Relaxed structures: Fm-3m KBr(100) on Fm-3m TmN(100)

1 cell of KBr(100) on 2 of TmN(100), with [01-1] along [001]; the film is strained by +3.2% and +3.2% in the plane and −0.6% along its normal. The learned potential PET-MAD placed the film on the substrate, for up to three pairs of terminations. DFT then relaxed up to 6 Å on each side of the interface, with the rest of the substrate held and the rest of the film rigid, and the same atoms of each slab alone.

The interface (6 Br, 6 K, 20 N and 20 Tm atoms), relaxed in r2SCAN+rVV10:
52
Lattice="3.3775 3.3775 0 -3.3775 3.3775 0 0 0 56" pbc="T T F"
N -0.003 3.375 7.338
N 3.374 3.375 7.338
Tm -1.689 5.064 7.286
Tm 1.689 5.064 7.286
N 1.686 1.689 9.688
Tm -3.376 3.377 9.707
Tm 0.001 3.377 9.707
N 1.686 5.067 9.688
N 0 0 12.198
Tm -1.689 1.689 12.198
Tm 1.689 1.689 12.198
N 0 3.378 12.198
Tm 0 0 14.587
N -1.689 1.689 14.587
N 1.689 1.689 14.587
Tm 0 3.378 14.587
N 0 0 16.975
Tm -1.689 1.689 16.975
Tm 1.689 1.689 16.975
N 0 3.378 16.975
Tm 0 0 19.363
N -1.689 1.689 19.363
N 1.689 1.689 19.363
Tm 0 3.378 19.363
N 0 0 21.751
Tm -1.689 1.689 21.751
Tm 1.689 1.689 21.751
N 0 3.378 21.751
Tm 0 0 24.14
N -1.689 1.689 24.14
N 1.689 1.689 24.14
Tm 0 3.378 24.14
Tm -1.688 1.689 26.529
Tm 1.689 1.689 26.529
N 0.001 3.378 26.545
N 3.375 3.377 26.538
N -1.688 1.695 28.831
Tm 0.002 3.378 28.791
N -1.692 5.061 28.83
Tm 3.376 3.377 28.936
Br 3.213 3.312 32.206
K -0.204 3.295 32.282
Br -0.187 3.307 35.506
K 3.19 3.307 35.482
K -0.192 3.308 38.751
Br 3.185 3.308 38.751
Br -0.192 3.308 42.005
K 3.185 3.308 42.005
K -0.179 3.318 45.267
Br 3.172 3.302 45.259
Br -0.191 3.303 48.51
K 3.186 3.307 48.508

The slab of Fm-3m TmN(100) alone (20 N and 20 Tm atoms), relaxed in r2SCAN+rVV10:
40
Lattice="3.3775 3.3775 0 -3.3775 3.3775 0 0 0 35.84" pbc="T T F"
Tm -1.689 5.064 7.037
Tm 1.689 5.064 7.037
N -0.003 3.375 7.089
N 3.374 3.375 7.089
N 1.686 1.689 9.439
N 1.686 5.067 9.439
Tm -3.376 3.377 9.458
Tm 0.001 3.377 9.458
N 0 0 11.95
Tm -1.689 1.689 11.95
Tm 1.689 1.689 11.95
N 0 3.378 11.95
Tm 0 0 14.338
N -1.689 1.689 14.338
N 1.689 1.689 14.338
Tm 0 3.378 14.338
N 0 0 16.726
Tm -1.689 1.689 16.726
Tm 1.689 1.689 16.726
N 0 3.378 16.726
Tm 0 0 19.114
N -1.689 1.689 19.114
N 1.689 1.689 19.114
Tm 0 3.378 19.114
N 0 0 21.503
Tm -1.689 1.689 21.503
Tm 1.689 1.689 21.503
N 0 3.378 21.503
Tm 0 0 23.891
N -1.689 1.689 23.891
N 1.689 1.689 23.891
Tm 0 3.378 23.891
N 0 0 26.298
Tm -1.688 1.689 26.282
Tm 1.689 1.689 26.282
N 0 3.378 26.298
Tm 0 0 28.608
N -1.69 1.689 28.575
N 1.688 1.689 28.575
Tm 0 3.377 28.608

The strained slab of Fm-3m KBr(100) alone (6 Br and 6 K atoms), relaxed in r2SCAN+rVV10:
12
Lattice="3.3775 3.3775 0 -3.3775 3.3775 0 0 0 30.24" pbc="T T F"
K -0.204 3.311 7.001
Br 3.173 3.312 6.98
Br -0.205 3.311 10.248
K 3.174 3.311 10.238
K -0.205 3.311 13.5
Br 3.173 3.311 13.5
Br -0.205 3.311 16.754
K 3.173 3.311 16.754
K -0.192 3.32 20.016
Br 3.16 3.305 20.008
Br -0.204 3.306 23.26
K 3.174 3.31 23.257
